Relaxed structures: I41/amd Sn(110) on P63/mmc VP(10-10)

9 cells of Sn(110) on 6 of VP(10-10), with [1-13] along [1-210]; the film is strained by +0.4% and −1.8% in the plane and +0.7% along its normal. The learned potential PET-MAD placed the film on the substrate, for up to three pairs of terminations. DFT then relaxed up to 6 Å on each side of the interface, with the rest of the substrate held and the rest of the film rigid, and the same atoms of each slab alone.

The interface (P60Sn54V60), relaxed in r2SCAN+rVV10:
174
Lattice="-6.2745 0 0 -3.1373 -18.5859 0 0 0 38.4" pbc="T T F"
P -7.846 -17.038 6.78
P -4.709 -17.038 6.78
P -7.846 -10.842 6.78
P -4.709 -10.842 6.78
P -4.709 -4.647 6.78
P -1.572 -4.647 6.78
V -6.279 -18.481 7.846
V -3.142 -18.481 7.846
V -6.278 -15.595 7.847
V -3.141 -15.595 7.847
V -6.279 -12.286 7.846
V -3.142 -12.286 7.846
V -6.278 -9.4 7.847
V -3.141 -9.4 7.847
V -6.279 -6.091 7.846
V -3.142 -6.091 7.846
V -6.278 -3.205 7.847
V -3.141 -3.205 7.847
P -7.845 -13.939 8.528
P -4.708 -13.939 8.528
P -4.708 -7.744 8.528
P -1.571 -7.744 8.528
P -4.708 -1.549 8.528
P -1.571 -1.549 8.528
P -6.274 -17.038 9.611
P -3.137 -17.038 9.611
P -6.274 -10.843 9.611
P -3.137 -10.843 9.611
P -6.274 -4.647 9.611
P -3.137 -4.647 9.611
V -7.845 -15.466 10.444
V -4.707 -15.466 10.444
V -7.845 -12.415 10.443
V -4.708 -12.415 10.443
V -4.707 -9.271 10.444
V -1.57 -9.271 10.444
V -4.708 -6.219 10.443
V -1.571 -6.219 10.443
V -4.707 -3.076 10.444
V -1.57 -3.076 10.444
V -4.708 -0.024 10.443
V -1.571 -0.024 10.443
P -6.275 -13.939 11.346
P -3.138 -13.939 11.346
P -6.275 -7.744 11.346
P -3.138 -7.744 11.346
P -6.275 -1.549 11.346
P -3.138 -1.549 11.346
P -7.843 -17.037 12.239
P -4.706 -17.037 12.239
P -7.843 -10.842 12.239
P -4.706 -10.842 12.239
P -4.706 -4.646 12.239
P -1.569 -4.646 12.239
V -6.274 -15.488 13.145
V -3.137 -15.488 13.145
V -6.275 -12.391 13.145
V -3.137 -12.391 13.145
V -6.274 -9.293 13.145
V -3.137 -9.293 13.145
V -6.275 -6.195 13.145
V -3.137 -6.195 13.145
V -6.274 -3.098 13.145
V -3.137 -3.098 13.145
V -3.137 0 13.145
V 0 0 13.145
P -7.843 -13.939 14.05
P -4.706 -13.939 14.05
P -4.706 -7.744 14.05
P -1.569 -7.744 14.05
P -4.706 -1.549 14.05
P -1.569 -1.549 14.05
P -6.275 -17.036 14.953
P -3.135 -17.041 14.952
P -6.274 -10.84 14.951
P -3.138 -10.839 14.956
P -6.274 -4.645 14.955
P -3.138 -4.646 14.958
V -7.84 -18.579 15.87
V -4.705 -18.579 15.87
V -7.846 -15.501 15.864
V -4.702 -15.501 15.865
V -7.846 -12.38 15.862
V -4.707 -12.377 15.869
V -4.706 -9.3 15.867
V -1.57 -9.302 15.872
V -4.704 -6.178 15.877
V -1.567 -6.181 15.872
V -4.703 -3.106 15.873
V -1.57 -3.107 15.877
P -6.273 -13.942 16.726
P -3.141 -13.928 16.734
P -6.275 -7.739 16.743
P -3.138 -7.74 16.733
P -3.133 -1.558 16.75
P -6.274 -1.544 16.735
P -7.845 -17.044 17.703
P -4.706 -17.046 17.697
P -7.846 -10.853 17.714
P -4.695 -10.838 17.724
P -4.694 -4.629 17.728
P -1.588 -4.638 17.724
V -6.269 -15.454 18.505
V -3.143 -15.454 18.46
V -6.256 -12.434 18.47
V -3.171 -12.446 18.522
V -6.272 -9.257 18.452
V -3.126 -9.244 18.509
V -3.15 -6.251 18.529
V -6.28 -6.206 18.496
V -6.281 -3.049 18.475
V -3.112 -3.028 18.53
V -6.273 -0.049 18.518
V -3.133 -0.038 18.486
P -4.719 -13.973 19.467
P -7.823 -13.92 19.453
P -4.725 -7.755 19.467
P -1.556 -7.762 19.471
P -4.715 -1.576 19.547
P -1.549 -1.516 19.594
Sn -6.226 -17.194 20.908
Sn -3.284 -16.972 20.889
Sn -6.679 -4.377 20.923
Sn -3.094 -10.274 21.065
Sn -3.264 -5.301 21.115
Sn -5.501 -11.925 21.152
Sn -6.282 -7.815 21.521
Sn -8.446 -14.403 21.856
Sn -4.215 -1.214 22.068
Sn -1.365 -1.901 22.327
Sn -3.177 -7.844 23.05
Sn -7.898 -11.705 23.172
Sn -4.698 -3.875 23.296
Sn -4.556 -13.69 23.446
Sn -3.114 -18.14 23.524
Sn -6.514 -15.857 23.451
Sn -5.631 -9.805 23.622
Sn -7.058 -5.825 23.608
Sn -3.706 -11.163 25.331
Sn -2.637 -15.29 25.372
Sn -1.546 -8.948 25.423
Sn -5.048 -7.015 25.364
Sn -2.866 -4.81 25.445
Sn -0.531 -2.787 25.373
Sn -5.194 -17.42 25.498
Sn -4.306 -0.775 25.467
Sn -6.649 -13.211 25.55
Sn -7.967 -17.226 27.504
Sn -5.527 -15.161 27.504
Sn -3.087 -13.096 27.504
Sn -6.921 -11.031 27.504
Sn -4.481 -8.966 27.504
Sn -2.041 -6.901 27.504
Sn -5.876 -4.835 27.504
Sn -3.435 -2.77 27.504
Sn -0.995 -0.705 27.504
Sn -6.058 -18.269 29.641
Sn -3.617 -16.204 29.641
Sn -7.452 -14.139 29.641
Sn -5.012 -12.074 29.641
Sn -2.572 -10.009 29.641
Sn -6.406 -7.944 29.641
Sn -3.966 -5.879 29.641
Sn -1.526 -3.814 29.641
Sn -5.36 -1.749 29.641
Sn -9.179 -18.263 31.654
Sn -6.739 -16.198 31.654
Sn -4.299 -14.133 31.654
Sn -8.134 -12.068 31.654
Sn -5.694 -10.003 31.654
Sn -3.253 -7.938 31.654
Sn -7.088 -5.873 31.654
Sn -4.648 -3.808 31.654
Sn -2.208 -1.742 31.654

The strained slab of I41/amd Sn(110) alone (Sn54), relaxed in r2SCAN+rVV10:
54
Lattice="-6.2745 0 0 -3.1373 -18.5859 0 0 0 24" pbc="T T F"
Sn -5.1 -18.144 6.812
Sn -8.935 -16.079 6.812
Sn -6.495 -14.014 6.811
Sn -4.055 -11.948 6.813
Sn -7.89 -9.884 6.812
Sn -5.449 -7.82 6.811
Sn -3.01 -5.753 6.812
Sn -6.843 -3.689 6.812
Sn -4.403 -1.624 6.812
Sn -8.905 -18.433 8.765
Sn -6.464 -16.367 8.764
Sn -4.025 -14.303 8.765
Sn -7.859 -12.238 8.765
Sn -5.42 -10.172 8.765
Sn -2.979 -8.107 8.765
Sn -6.814 -6.043 8.764
Sn -4.374 -3.977 8.765
Sn -1.933 -1.912 8.764
Sn -4.227 -17.06 10.949
Sn -8.062 -14.994 10.948
Sn -5.622 -12.93 10.949
Sn -3.183 -10.864 10.948
Sn -7.017 -8.8 10.949
Sn -4.577 -6.735 10.948
Sn -2.136 -4.669 10.948
Sn -5.971 -2.604 10.949
Sn -3.53 -0.539 10.948
Sn -7.783 -17.23 13.011
Sn -5.343 -15.165 13.011
Sn -2.903 -13.1 13.011
Sn -6.737 -11.035 13.011
Sn -4.297 -8.97 13.011
Sn -1.857 -6.904 13.011
Sn -5.691 -4.839 13.011
Sn -3.251 -2.774 13.011
Sn -0.811 -0.709 13.011
Sn -5.873 -18.273 15.147
Sn -3.433 -16.208 15.147
Sn -7.268 -14.143 15.147
Sn -4.828 -12.078 15.147
Sn -2.388 -10.013 15.147
Sn -6.222 -7.948 15.147
Sn -3.782 -5.883 15.147
Sn -1.342 -3.818 15.147
Sn -5.176 -1.752 15.147
Sn -8.995 -18.267 17.16
Sn -6.555 -16.202 17.16
Sn -4.115 -14.137 17.16
Sn -7.949 -12.072 17.16
Sn -5.509 -10.007 17.16
Sn -3.069 -7.942 17.16
Sn -6.904 -5.877 17.16
Sn -4.463 -3.811 17.16
Sn -2.023 -1.746 17.16
